Relaxed point defects in Cs2Au2SnS4 (Fddd)

Each is one defect in a periodic cell, named by the atoms that it adds and removes. Nearby atoms may have rearranged, and its site needn't be the most stable one. Unless it was free, the lattice is the bulk crystal's, which may come from another functional.

Sn in place of one S atom (Au12Cs12S23Sn7, charge -1, atomic moments summing to 0.5 μB), relaxed in r2SCAN+rVV10:
54
Lattice="-9.2104 7.1007 0 -9.2104 -7.1007 0 0 7.1007 12.2117" pbc="T T T"
Cs -13.052 -1.722 1.341
Cs -6.987 -1.708 1.34
Au -8.491 1.951 1.284
Au -14.613 1.794 1.449
Cs -10.119 5.464 1.412
Au -2.336 1.785 1.504
S -9.754 -3.863 1.589
S -16.374 0.307 1.572
S -10.212 0.382 1.553
S -12.852 3.275 1.598
S -4.09 0.286 1.677
S -6.59 3.265 1.688
Sn -17.654 1.776 3.024
Sn -11.512 1.811 3.004
Sn -5.39 1.752 3.113
S -12.789 0.333 4.456
S -6.738 0.289 4.501
S -16.369 3.233 4.482
S -4.063 3.205 4.534
S -10.243 3.285 4.457
S -9.721 7.383 4.456
Au -2.287 1.741 4.641
Au -14.587 1.77 4.604
Au -8.486 1.794 4.579
Cs -6.883 5.317 4.693
Cs -9.986 -1.773 4.789
Cs -13.15 5.279 4.753
Cs -8.533 8.836 7.419
Cs -11.476 1.724 7.5
Cs -5.4 1.761 7.484
Au -9.983 5.289 7.522
Au -3.875 5.342 7.546
S -11.748 6.766 7.634
S -8.204 3.831 7.674
S -2.119 3.88 7.696
Au -16.142 5.272 7.724
S -5.652 6.809 7.667
S -8.708 -0.358 7.767
S -14.325 3.84 7.783
Sn -6.917 5.318 9.113
Sn -13.053 5.382 9.163
Sn -0.687 5.18 9.308
S -8.15 6.86 10.523
S -14.251 6.975 10.51
S -5.661 3.852 10.587
S -11.704 3.95 10.602
S -2.122 6.804 10.576
Au -3.88 5.321 10.712
Au -9.931 5.414 10.704
Cs -11.655 8.952 10.748
Cs -8.452 1.697 10.769
Cs -5.084 8.776 10.803
Au -15.933 5.332 10.98
Sn -8.389 10.491 10.975

Sn in place of one Cs atom (Au12Cs11S24Sn7, charge +1), relaxed in r2SCAN+rVV10:
54
Lattice="-9.2104 7.1007 0 -9.2104 -7.1007 0 0 7.1007 12.2117" pbc="T T T"
Cs -6.847 -1.7 1.295
Cs -10.051 5.254 1.331
Cs -13.164 -1.737 1.406
Au -8.519 1.747 1.459
S -6.687 3.15 1.534
S -10.366 0.373 1.599
Au -14.772 1.806 1.64
S -12.993 3.269 1.638
S -9.723 -3.726 1.722
S -3.959 0.323 1.734
Au -2.223 1.828 1.653
S -16.536 0.327 1.825
Sn -5.404 1.772 3.055
Sn -11.629 1.851 3.055
Sn -17.732 1.905 3.193
S -6.735 0.312 4.462
S -12.926 0.427 4.549
S -10.267 3.288 4.465
S -4.214 3.321 4.504
Cs -10.09 -1.546 4.617
Au -8.493 1.811 4.568
S -16.452 3.389 4.739
Cs -7.044 5.332 4.747
Au -14.676 1.899 4.829
Au -2.364 2.003 4.849
Cs -13.048 5.384 4.803
S -9.649 7.855 5.066
Sn -8.466 9.572 6.952
Au -3.657 5.172 7.444
Cs -5.478 1.705 7.488
Cs -11.375 1.767 7.531
S -1.811 3.721 7.62
Au -16.135 5.054 7.615
Au -10.009 5.341 7.617
S -5.45 6.639 7.634
S -8.607 -0.46 7.683
S -8.25 3.846 7.7
S -14.248 3.727 7.771
S -11.807 6.776 7.769
Sn -6.869 5.29 9.08
Sn -13.036 5.28 9.222
Sn -0.689 5.258 9.194
S -5.576 3.794 10.507
S -2.037 6.736 10.547
S -8.145 6.763 10.521
Au -3.789 5.242 10.623
S -14.407 6.754 10.594
S -8.675 10.86 10.641
S -11.728 3.868 10.701
Au -9.924 5.31 10.732
Au -16.141 5.255 10.772
Cs -11.505 8.81 10.76
Cs -5.336 8.773 10.768
Cs -8.441 1.775 10.902

Sn in place of one Au atom (Au11Cs12S24Sn7, charge +3), loosely relaxed in r2SCAN+rVV10:
54
Lattice="-9.2104 7.1007 0 -9.2104 -7.1007 0 0 7.1007 12.2117" pbc="T T T"
Sn -8.441 1.774 0.162
Cs -13.047 -1.775 1.427
S -10.103 0.565 1.382
S -6.78 2.982 1.383
Cs -6.922 -1.936 1.498
S -4.09 0.216 1.536
Au -2.339 1.735 1.484
Au -14.546 1.8 1.482
S -12.799 3.325 1.536
Cs -9.963 5.48 1.501
S -9.78 -3.886 1.63
S -16.32 0.328 1.631
Sn -5.461 1.558 2.988
Sn -11.424 1.988 2.989
Sn -17.653 1.774 3.07
S -6.836 0.14 4.372
S -12.556 0.377 4.374
S -4.33 3.172 4.372
S -10.05 3.406 4.375
Au -14.419 1.741 4.541
Au -8.443 1.773 4.501
Au -2.466 1.81 4.539
S -16.257 3.139 4.525
S -9.839 7.512 4.525
Cs -9.953 -1.905 4.765
Cs -13.048 5.323 4.762
Cs -6.931 5.453 4.766
Cs -5.601 1.659 7.386
Cs -11.288 1.893 7.39
Cs -8.445 8.876 7.412
S -2.183 3.725 7.746
S -14.258 3.781 7.747
Au -16.122 5.134 7.686
Au -3.838 5.322 7.656
Au -9.979 5.513 7.683
S -11.842 6.869 7.742
S -5.489 6.923 7.749
S -8.69 -0.52 7.831
S -8.198 4.07 7.831
Sn -13.05 5.327 9.174
Sn -0.976 5.254 9.152
Sn -6.702 5.396 9.151
S -11.587 4.03 10.638
S -14.51 6.63 10.637
S -5.673 3.954 10.743
S -2.001 6.697 10.748
S -8.151 7.065 10.659
Cs -12.013 8.897 10.682
Cs -4.87 8.855 10.686
S -8.732 10.691 10.664
Cs -8.444 1.774 10.844
Au -16.187 5.077 10.81
Au -9.912 5.585 10.804
Au -3.838 5.326 10.959

Sn in place of one Au atom (Au11Cs12S24Sn7, charge +1), relaxed in r2SCAN+rVV10:
54
Lattice="-9.2104 7.1007 0 -9.2104 -7.1007 0 0 7.1007 12.2117" pbc="T T T"
Cs -6.643 -2.217 1.268
Cs -13.006 -1.692 1.393
Sn -7.86 1.069 1.358
Cs -10.012 5.335 1.404
Au -14.572 1.684 1.529
Au -2.31 1.848 1.469
S -9.722 -3.826 1.637
S -4.128 0.437 1.577
S -12.849 3.229 1.618
S -16.397 0.29 1.657
S -10.288 0.526 1.686
S -6.746 3.415 1.753
Sn -5.252 1.99 3.042
Sn -17.682 1.781 3.091
Sn -11.579 1.919 3.195
S -6.897 0.414 4.031
Au -8.54 1.951 4.527
S -16.392 3.254 4.532
S -9.786 7.423 4.516
S -12.792 0.385 4.608
S -10.295 3.434 4.582
Cs -9.989 -1.741 4.716
Au -14.594 1.824 4.705
Au -2.322 1.805 4.716
S -4.085 3.293 4.666
Cs -13.178 5.438 4.724
Cs -6.905 5.43 4.749
Cs -5.505 1.656 7.458
Au -3.797 5.296 7.545
Cs -8.43 8.839 7.53
Cs -11.448 1.796 7.57
Au -16.11 5.281 7.596
Au -9.99 5.344 7.57
S -8.674 -0.355 7.729
S -2.03 3.822 7.701
S -14.305 3.852 7.7
S -8.227 3.856 7.66
S -11.765 6.811 7.722
S -5.564 6.777 7.694
Sn -6.864 5.272 9.08
Sn -13.044 5.333 9.163
Sn -0.762 5.276 9.173
S -5.552 3.745 10.434
S -11.743 3.892 10.627
S -8.114 6.712 10.601
S -2.06 6.745 10.619
S -14.369 6.774 10.608
S -8.679 10.907 10.636
Au -16.123 5.287 10.748
Au -9.938 5.316 10.724
Au -3.823 5.261 10.675
Cs -5.278 8.876 10.703
Cs -8.454 1.745 10.834
Cs -11.579 8.869 10.779

Sn in place of one Au atom (Au11Cs12S24Sn7, charge +2, atomic moments summing to 0.7 μB), relaxed in r2SCAN+rVV10:
54
Lattice="-9.2104 7.1007 0 -9.2104 -7.1007 0 0 7.1007 12.2117" pbc="T T T"
Sn -8.449 1.777 0.263
Cs -13.048 -1.777 1.438
Cs -6.861 -1.946 1.451
S -10.144 0.451 1.534
Au -14.548 1.78 1.499
Au -2.337 1.757 1.501
S -6.742 3.089 1.529
Cs -10.026 5.49 1.454
S -9.765 -3.884 1.635
S -16.334 0.325 1.636
S -4.098 0.256 1.567
S -12.789 3.283 1.565
Sn -5.44 1.624 3.033
Sn -11.445 1.92 3.035
Sn -17.652 1.774 3.085
S -6.801 0.17 4.398
S -10.086 3.376 4.401
S -12.653 0.39 4.461
Au -8.443 1.774 4.543
S -16.313 3.196 4.532
S -4.234 3.159 4.457
S -9.782 7.456 4.533
Au -14.488 1.787 4.603
Au -2.395 1.767 4.599
Cs -9.99 -1.848 4.707
Cs -6.895 5.394 4.709
Cs -13.048 5.322 4.755
Cs -5.555 1.67 7.425
Cs -11.335 1.881 7.428
Cs -8.443 8.875 7.467
Au -16.118 5.193 7.638
Au -3.838 5.321 7.577
Au -9.984 5.453 7.636
S -8.682 -0.447 7.741
S -14.281 3.802 7.745
S -2.137 3.775 7.692
S -8.207 3.996 7.743
S -11.818 6.848 7.739
S -5.536 6.871 7.694
Sn -0.904 5.286 9.118
Sn -6.775 5.365 9.119
Sn -13.049 5.328 9.174
S -5.634 3.891 10.638
S -11.607 4.013 10.635
S -14.487 6.65 10.634
S -2.043 6.759 10.64
S -8.076 6.954 10.663
Cs -11.925 8.899 10.694
Cs -4.955 8.854 10.698
S -8.805 10.807 10.663
Cs -8.445 1.775 10.837
Au -16.206 5.133 10.773
Au -3.839 5.327 10.818
Au -9.887 5.529 10.772
